Relaxed surfaces of ZrPtZn5 (P4/mmm)

Miller indices refer to the conventional cell with roughly a = 4.3 Å, c = 6.4 Å. A slab's termination, or an adsorbate's site, needn't be the most stable one. Unless it was free, the lattice is the bulk crystal's, which may come from another functional.

A (001) slab (6 Pt, 30 Zn and 6 Zr atoms), relaxed in r2SCAN:
42
Lattice="6.0714 0 0 0 6.0714 0 0 0 33.9698" pbc="T T F"
Pt 0 0 7.931
Zn 1.682 1.682 8.728
Zn 4.389 1.682 8.728
Zn 1.682 4.389 8.728
Zn 4.389 4.389 8.728
Zr 0 0 10.452
Zn 3.036 0 10.633
Zn 0 3.036 10.633
Zr 3.036 3.036 10.733
Zn 1.435 1.435 12.44
Zn 4.636 1.435 12.44
Zn 1.435 4.636 12.44
Zn 4.636 4.636 12.44
Pt 3.036 3.036 13.628
Pt 0 0 13.971
Zn 1.6 1.6 15.153
Zn 4.472 1.6 15.153
Zn 1.6 4.472 15.153
Zn 4.472 4.472 15.153
Zr 0 0 16.826
Zn 3.036 0 16.985
Zn 0 3.036 16.985
Zr 3.036 3.036 17.144
Zn 1.436 1.436 18.817
Zn 4.635 1.436 18.817
Zn 1.436 4.635 18.817
Zn 4.635 4.635 18.817
Pt 3.036 3.036 19.999
Pt 0 0 20.342
Zn 1.601 1.601 21.53
Zn 4.471 1.601 21.53
Zn 1.601 4.471 21.53
Zn 4.471 4.471 21.53
Zr 0 0 23.237
Zn 3.036 0 23.337
Zn 0 3.036 23.337
Zr 3.036 3.036 23.518
Zn 1.353 1.353 25.242
Zn 4.718 1.353 25.242
Zn 1.353 4.718 25.242
Zn 4.718 4.718 25.242
Pt 3.036 3.036 26.039

A (001) slab (3 Pt, 15 Zn and 3 Zr atoms), relaxed in r2SCAN with the first 11 atoms held:
21
Lattice="4.2931 0 0 0 4.2931 0 0 0 32.1678" pbc="T T F"
Zr 0 0 12.021
Zn 2.147 2.147 12.021
Zn 2.147 0 13.823
Zn 0 2.147 13.823
Pt 0 0 15.183
Zn 2.147 0 16.542
Zn 0 2.147 16.542
Zr 0 0 18.345
Zn 2.147 2.147 18.345
Zn 2.147 0 20.147
Zn 0 2.147 20.147
Zn 2.147 0 7.618
Zn 0 2.147 7.618
Pt 0 0 8.815
Zn 2.147 0 10.269
Zn 0 2.147 10.269
Pt 0 0 21.517
Zn 2.147 0 22.882
Zn 0 2.147 22.882
Zn 2.147 2.147 24.508
Zr 0 0 24.579

A (100) slab (4 Pt, 20 Zn and 4 Zr atoms), relaxed in r2SCAN with the first 14 atoms held:
28
Lattice="4.2931 0 0 0 6.3233 0 0 0 30.026" pbc="T T F"
Zr 0 0 11.793
Zn 2.147 1.802 11.793
Pt 0 3.162 11.793
Zn 2.147 4.521 11.793
Zn 2.147 0 13.94
Zn 0 1.802 13.94
Zn 0 4.521 13.94
Zr 0 0 16.086
Zn 2.147 1.802 16.086
Pt 0 3.162 16.086
Zn 2.147 4.521 16.086
Zn 2.147 0 18.233
Zn 0 1.802 18.233
Zn 0 4.521 18.233
Zn 2.147 1.809 7.512
Pt 0 3.162 7.542
Zn 2.147 4.514 7.512
Zr 0 0 7.555
Zn 2.147 0 9.625
Zn 0 1.805 9.654
Zn 0 4.518 9.654
Zn 2.147 1.837 20.21
Zn 2.147 4.486 20.21
Zr 0 0 20.384
Pt 0 3.162 20.379
Zn 2.147 0 22.198
Zn 0 1.811 22.513
Zn 0 4.512 22.513

A (112) slab (5 Pt, 25 Zn and 5 Zr atoms), relaxed in r2SCAN:
35
Lattice="6.0714 0 0 0 8.7662 0 0 0 24.0654" pbc="T T F"
Zn 1.307 2.156 7.5
Zn 4.765 2.156 7.5
Pt 3.036 0.357 7.826
Zn 3.036 4.454 7.77
Zr 0 4.596 7.776
Zn 1.79 6.874 7.819
Zn 4.281 6.874 7.819
Pt 0 6.637 9.618
Zn 1.415 8.747 9.71
Zn 4.656 8.747 9.71
Zr 3.036 2.309 9.861
Zn 0 2.4 9.952
Zn 1.48 4.628 10.089
Zn 4.592 4.628 10.089
Zn 1.493 6.758 11.761
Zn 4.579 6.758 11.761
Zr 0 0.356 12.033
Zn 3.036 0.356 12.033
Pt 3.036 4.739 12.033
Zn 1.493 2.721 12.305
Zn 4.579 2.721 12.305
Zn 1.48 4.851 13.976
Zn 4.592 4.851 13.976
Zn 0 7.078 14.113
Zr 3.036 7.17 14.204
Zn 1.415 0.732 14.356
Zn 4.656 0.732 14.356
Pt 0 2.842 14.448
Pt 3.036 0.355 16.239
Zn 1.79 2.605 16.247
Zn 4.281 2.605 16.247
Zr 0 4.882 16.289
Zn 3.036 5.025 16.295
Zn 1.307 7.322 16.566
Zn 4.765 7.322 16.566

A (111) slab (8 Pt, 40 Zn and 8 Zr atoms), relaxed in r2SCAN:
56
Lattice="6.0714 0 0 0 14.0285 0 0 0 25.9467" pbc="T T F"
Pt 0 3.04 7.662
Zn 1.276 0.93 8.351
Zn 4.795 0.93 8.351
Zn 1.761 7.838 8.656
Zn 4.31 7.838 8.656
Zr 0 5.484 8.907
Zn 0 12.7 8.927
Zn 3.036 5.663 9.009
Zr 3.036 12.842 9.183
Zn 1.777 10.356 9.297
Zn 4.294 10.356 9.297
Zn 1.639 3.354 9.513
Zn 4.432 3.354 9.513
Pt 3.036 1.359 10.139
Pt 0 8.756 10.196
Zn 1.291 6.682 11.075
Zn 4.78 6.682 11.075
Zn 1.546 13.641 11.314
Zn 4.525 13.641 11.314
Zr 0 11.283 11.393
Zn 0 4.3 11.613
Zr 3.036 4.523 11.65
Zn 3.036 11.39 11.695
Zn 1.618 2.126 12.134
Zn 4.454 2.126 12.134
Zn 1.638 9.124 12.184
Zn 4.434 9.124 12.184
Pt 3.036 7.078 12.833
Pt 0 0.381 13.114
Zn 1.418 5.334 13.812
Zn 4.654 5.334 13.812
Zn 1.398 12.364 13.762
Zn 4.673 12.364 13.762
Zr 0 2.936 14.297
Zn 3.036 3.159 14.333
Zn 0 10.098 14.251
Zn 1.489 7.847 14.633
Zn 4.582 7.847 14.633
Zr 3.036 10.205 14.554
Zn 1.744 0.778 14.872
Zn 4.327 0.778 14.872
Pt 0 6.1 15.808
Pt 3.036 12.732 15.751
Zn 1.397 4.105 16.434
Zn 4.675 4.105 16.434
Zn 1.259 11.131 16.649
Zn 4.813 11.131 16.649
Zr 0 8.646 16.764
Zn 0 1.797 16.937
Zr 3.036 1.976 17.04
Zn 3.036 8.788 17.02
Zn 1.275 13.65 17.29
Zn 4.797 13.65 17.29
Zn 1.759 6.529 17.595
Zn 4.312 6.529 17.595
Pt 3.036 4.419 18.284

A (102) slab (10 Pt, 50 Zn and 10 Zr atoms), relaxed in r2SCAN:
70
Lattice="8.5863 0 0 0 10.6634 0 0 0 27.7289" pbc="T T F"
Zn 2.147 8.793 8.025
Zn 6.44 0.709 8.193
Zn 2.147 0.768 8.156
Zn 4.312 9.986 8.589
Zn 8.567 9.986 8.589
Zn 0.026 4.372 8.684
Zn 4.267 4.372 8.684
Pt 4.303 1.846 8.925
Pt 8.577 1.846 8.925
Zr 4.294 7.159 8.9
Zr 8.585 7.159 8.9
Zn 6.44 8.798 9.6
Zn 6.44 2.892 9.754
Zn 2.147 2.768 9.879
Zn 2.147 5.37 9.927
Zn 6.44 5.53 9.917
Zn 2.147 7.831 10.554
Pt 4.327 8.941 11.079
Pt 8.552 8.941 11.079
Zn 4.331 0.788 11.179
Zn 8.549 0.788 11.179
Zr 4.303 3.624 11.429
Zr 8.576 3.624 11.429
Zn 4.374 6.407 11.502
Zn 8.505 6.407 11.502
Zn 6.44 9.825 12.282
Zn 2.147 9.851 12.3
Zn 2.147 1.958 12.651
Zn 6.44 1.975 12.662
Zn 2.147 4.763 12.815
Zn 6.44 4.766 12.812
Zn 0.011 8.173 13.514
Zn 4.283 8.173 13.514
Zr 0 0.293 13.864
Zr 4.293 0.293 13.864
Pt 0 5.624 13.864
Pt 4.293 5.624 13.864
Zn 4.304 3.076 14.215
Zn 8.576 3.076 14.215
Zn 2.147 6.483 14.917
Zn 6.44 6.486 14.914
Zn 2.147 9.274 15.067
Zn 6.44 9.291 15.078
Zn 2.147 1.424 15.447
Zn 6.44 1.398 15.429
Zn 0.081 4.841 16.227
Zn 4.212 4.841 16.227
Zr 0.01 7.625 16.3
Zr 4.283 7.625 16.3
Zn 0.038 10.461 16.55
Zn 4.255 10.461 16.55
Pt 0.034 2.308 16.65
Pt 4.259 2.308 16.65
Zn 6.44 3.418 17.174
Zn 2.147 5.719 17.811
Zn 6.44 5.879 17.802
Zn 6.44 8.481 17.849
Zn 2.147 8.357 17.975
Zn 2.147 2.451 18.129
Zr 0.001 4.09 18.829
Zr 4.292 4.09 18.829
Pt 0.01 9.403 18.804
Pt 4.283 9.403 18.804
Zn 4.32 6.877 19.045
Zn 8.56 6.877 19.045
Zn 0.019 1.263 19.14
Zn 4.274 1.263 19.14
Zn 2.147 10.54 19.536
Zn 6.44 10.481 19.573
Zn 6.44 2.456 19.704

A (113) slab (12 Pt, 60 Zn and 12 Zr atoms), relaxed in r2SCAN with the first 32 atoms held:
84
Lattice="6.0714 0 0 0 22.1742 0 0 0 25.3881" pbc="T T F"
Zr 0 3.606 10.963
Zn 3.036 3.606 10.963
Zn 0 14.693 10.963
Zr 3.036 14.693 10.963
Zn 1.518 5.881 11.577
Zn 4.554 5.881 11.577
Zn 1.518 16.968 11.577
Zn 4.554 16.968 11.577
Pt 3.036 7.903 11.828
Pt 0 18.99 11.828
Zn 1.518 9.925 12.08
Zn 4.554 9.925 12.08
Zn 1.518 21.012 12.08
Zn 4.554 21.012 12.08
Zn 0 1.113 12.694
Zr 3.036 1.113 12.694
Zr 0 12.2 12.694
Zn 3.036 12.2 12.694
Zn 1.518 3.387 13.309
Zn 4.554 3.387 13.309
Zn 1.518 14.474 13.309
Zn 4.554 14.474 13.309
Pt 0 5.41 13.56
Pt 3.036 16.497 13.56
Zn 1.518 7.432 13.811
Zn 4.554 7.432 13.811
Zn 1.518 18.519 13.811
Zn 4.554 18.519 13.811
Zn 0 9.706 14.425
Zr 3.036 9.706 14.425
Zr 0 20.793 14.425
Zn 3.036 20.793 14.425
Zr 3.036 19.729 7.756
Zn 0 19.783 7.867
Zn 1.303 22.047 8.138
Zn 4.768 22.047 8.138
Zn 1.724 10.803 8.345
Zn 4.348 10.803 8.345
Pt 0 2.026 8.601
Zn 1.723 3.852 8.557
Zn 4.349 3.852 8.557
Pt 3.036 12.971 8.552
Zn 1.343 14.858 8.581
Zn 4.729 14.858 8.581
Zn 3.036 17.113 9.184
Zr 0 17.19 9.237
Zn 0 6.068 9.258
Zr 3.036 6.138 9.373
Zn 1.347 8.321 9.782
Zn 4.725 8.321 9.782
Pt 3.036 21.403 9.932
Zn 1.64 19.28 9.992
Zn 4.432 19.28 9.992
Pt 0 10.416 10.082
Zn 1.612 1.303 10.376
Zn 4.459 1.303 10.376
Zn 1.438 12.481 10.4
Zn 4.633 12.481 10.4
Zn 1.597 0.832 14.988
Zn 4.474 0.832 14.988
Zn 1.424 12.009 15.013
Zn 4.648 12.009 15.013
Pt 3.036 2.897 15.306
Zn 1.396 16.207 15.397
Zn 4.675 16.207 15.397
Pt 0 14.083 15.456
Zn 1.689 4.992 15.606
Zn 4.382 4.992 15.606
Zr 0 7.175 16.015
Zn 3.036 7.244 16.13
Zr 3.036 18.297 16.151
Zn 0 18.373 16.205
Pt 0 0.341 16.836
Zn 1.313 9.46 16.832
Zn 4.759 9.46 16.832
Pt 3.036 11.287 16.787
Zn 1.693 20.629 16.807
Zn 4.379 20.629 16.807
Zn 1.312 2.509 17.043
Zn 4.76 2.509 17.043
Zn 1.733 13.439 17.25
Zn 4.339 13.439 17.25
Zn 3.036 15.704 17.521
Zr 0 15.758 17.632

A (312) slab (9 Pt, 45 Zn and 9 Zr atoms), relaxed in r2SCAN:
63
Lattice="8.7662 0 0 0.3561 10.6575 0 0 0 25.1543" pbc="T T F"
Pt 2.142 4.979 7.738
Zn 2.957 2.628 7.764
Zn 6.917 8.081 7.759
Zr 2.398 10.456 7.781
Zn 6.784 5.236 7.921
Zn 5.709 3.044 8
Zn 2.46 7.547 7.975
Zn 4.501 0.813 8.614
Zn 8.973 6.335 8.599
Zn 4.371 5.843 8.666
Pt 0.358 8.867 8.673
Zn 4.575 8.832 8.812
Zr 8.859 3.441 8.879
Zn 8.575 0.679 9.1
Zn 6.974 9.738 9.937
Pt 6.472 1.644 9.993
Zn 2.394 4.53 10.122
Zn 2.105 1.622 10.166
Zr 6.61 6.918 10.189
Zn 2.222 9.556 10.267
Zn 6.618 4.107 10.524
Zn 9.032 7.992 11.143
Zn 4.442 2.682 11.198
Zn 8.832 5.228 11.336
Pt 4.497 5.26 11.258
Zr 4.564 10.53 11.359
Zn 8.53 2.344 11.464
Zn 4.323 7.765 11.486
Zn 6.551 0.864 12.385
Zn 2.4 6.179 12.445
Zr 2.103 3.389 12.577
Pt 2.281 8.717 12.577
Zn 6.664 8.717 12.577
Zn 1.805 0.598 12.71
Zn 6.42 5.913 12.77
Zn 4.441 4.433 13.691
Zn 9.004 9.67 13.668
Zn 4.139 1.549 13.819
Zr 8.764 6.904 13.796
Pt 8.475 1.517 13.896
Zn 8.529 4.096 13.956
Zn 4.296 9.443 14.012
Zn 6.353 2.67 14.631
Zn 2.339 7.878 14.887
Zn 1.811 2.247 15.033
Zn 2.1 5.155 14.989
Zr 6.717 10.517 14.966
Pt 6.499 5.133 15.161
Zn 6.354 7.697 15.217
Zn 4.396 6.098 16.054
Zr 4.112 3.337 16.276
Zn 8.753 8.602 16.342
Zn 8.6 0.934 16.489
Zn 8.47 5.964 16.54
Pt 4.203 8.568 16.481
Zn 3.999 0.442 16.555
Zn 6.188 1.541 17.233
Zn 7.263 3.733 17.154
Zn 2.101 9.888 17.18
Pt 2.063 1.799 17.416
Zn 1.248 4.15 17.39
Zr 2.164 6.979 17.373
Zn 6.41 9.354 17.395

A (211) slab (12 Pt, 60 Zn and 12 Zr atoms), relaxed in r2SCAN:
84
Lattice="8.7662 0 0 -3.8489 14.4734 0 0 0 26.0228" pbc="T T F"
Zr 4.88 14.265 7.724
Zn 0.838 2.628 8.093
Zn 3.816 2.866 8.38
Pt 0.048 4.96 8.532
Zn 3.221 10.111 8.502
Zn 5.867 10.439 8.45
Zn -1.679 12.593 8.518
Pt 2.924 12.563 8.451
Zn 2.38 0.732 8.603
Zn 4.581 5.167 8.786
Zn 6.419 0.556 8.997
Zn 4.675 8.097 9.073
Zn 0.262 7.458 9.152
Zr 6.806 3.327 9.269
Zn 0.67 13.231 9.349
Zr 0.158 10.439 9.402
Zn 6.781 6.207 9.477
Zn 2.212 5.746 9.657
Pt -1.807 8.668 10.062
Zn 4.807 12.899 10.052
Pt 4.307 1.186 10.221
Zn 0.028 1.19 10.288
Zn 2.362 8.471 10.275
Zn 2.473 11.552 10.702
Zn 0.322 4.031 10.797
Zn 4.534 3.564 11.076
Zn -1.987 11.039 11.073
Zr -1.546 13.839 11.154
Zr 4.478 6.387 11.339
Zn 6.445 1.706 11.522
Zn 2.312 2.132 11.55
Zn 4.968 9.153 11.659
Zn 0.101 9.047 11.809
Pt 2.43 4.627 12.039
Zn 6.753 4.582 12.055
Zn 0.303 11.788 12.149
Zn -1.801 7.301 12.23
Pt 4.567 11.614 12.175
Zn 4.606 0.045 12.509
Zn 2.092 7.096 12.637
Zn 4.754 14.136 12.563
Zr -0.091 2.458 13.047
Zr 2.55 9.873 12.976
Zn 0.366 5.234 13.385
Zn -2.148 12.285 13.514
Zn 2.622 12.668 13.46
Pt 6.658 0.717 13.847
Zn 4.26 5.029 13.793
Zn 2.155 0.542 13.874
Pt 0.029 7.703 13.983
Zn 4.472 7.748 13.968
Zn 2.357 3.284 14.214
Zn 6.257 3.177 14.363
Zn 0.146 10.198 14.473
Zn 4.78 10.624 14.5
Zr 6.747 5.944 14.684
Zn 4.446 1.291 14.949
Zn -2.075 8.767 14.947
Zr 0.156 12.965 14.868
Zn 2.137 8.3 15.225
Zn -0.015 0.779 15.321
Zn 0.096 3.859 15.747
Zn 2.431 11.141 15.735
Pt -1.848 11.144 15.802
Pt 4.266 3.663 15.961
Zn 2.569 13.905 15.971
Zn 0.247 6.584 16.365
Zn 4.444 6.123 16.545
Zr 2.301 1.891 16.621
Zn -2.06 13.573 16.674
Zr 4.419 9.003 16.753
Zn 2.197 4.873 16.871
Zn 6.55 4.233 16.95
Zn 4.806 11.775 17.026
Zn 6.644 7.163 17.237
Zn 0.078 11.599 17.419
Zn 8.003 2.219 17.521
Pt 2.41 7.37 17.491
Zn 0.289 14.211 17.505
Zn 5.357 1.892 17.573
Zn -1.357 9.465 17.643
Pt 4.452 14.241 17.572
Zn 1.621 9.702 17.93
Zr 2.496 12.539 18.299
